Relaxed crystal structures

CoPt3 (Pm-3m), relaxed in PBE:
{"group": "Pm-3m", "cell": {"a": 3.886}, "sites": [["Co", "1a", 0, 0, 0], ["Pt", "3c", 0, 0.5, 0.5]]}

CoPt (P4/mmm), relaxed in PBE:
{"group": "P4/mmm", "cell": {"a": 2.694, "c": 3.727}, "sites": [["Co", "1a", 0, 0, 0], ["Pt", "1d", 0.5, 0.5, 0.5]]}

Co3Pt (P63/mmc), relaxed in PBE:
{"group": "P6_3/mmc", "cell": {"a": 5.225, "c": 4.14}, "sites": [["Co", "6h", 0.8421, 0.6842, 0.25], ["Pt", "2c", "1/3", "2/3", 0.25]]}

CoPt (R-3m), relaxed in PBE:
{"group": "R-3m", "cell": {"a": 2.703, "c": 12.933}, "sites": [["Co", "3a", 0, 0, 0], ["Pt", "3b", 0, 0, 0.5]]}

Co5Pt (P-62m), relaxed in PBE:
{"group": "P-62m", "cell": {"a": 4.456, "c": 4.109}, "sites": [["Pt", "1a", 0, 0, 0], ["Co", "2c", "1/3", "2/3", 0], ["Co", "3g", 0.3462, 0, 0.5]]}

Co7Pt (P-6m2), relaxed in PBE:
{"group": "P-6m2", "cell": {"a": 5.109, "c": 4.096}, "sites": [["Pt", "1c", "1/3", "2/3", 0], ["Co", "1f", "2/3", "1/3", 0.5], ["Co", "3j", 0.8337, 0.1663, 0], ["Co", "3k", 0.1602, 0.8398, 0.5]]}

Co2Pt (Cmcm), relaxed in PBE:
{"group": "Cmcm", "cell": {"a": 7.98, "b": 4.527, "c": 4.206}, "sites": [["Pt", "4c", 0, 0.1832, 0.25], ["Co", "8g", 0.3254, 0.1656, 0.25]]}

CoPt (I41/amd), relaxed in PBE:
{"group": "I4_1/amd", "origin": 1, "cell": {"a": 3.775, "c": 7.597}, "sites": [["Co", "4a", 0, 0, 0], ["Pt", "4b", 0, 0, 0.5]]}
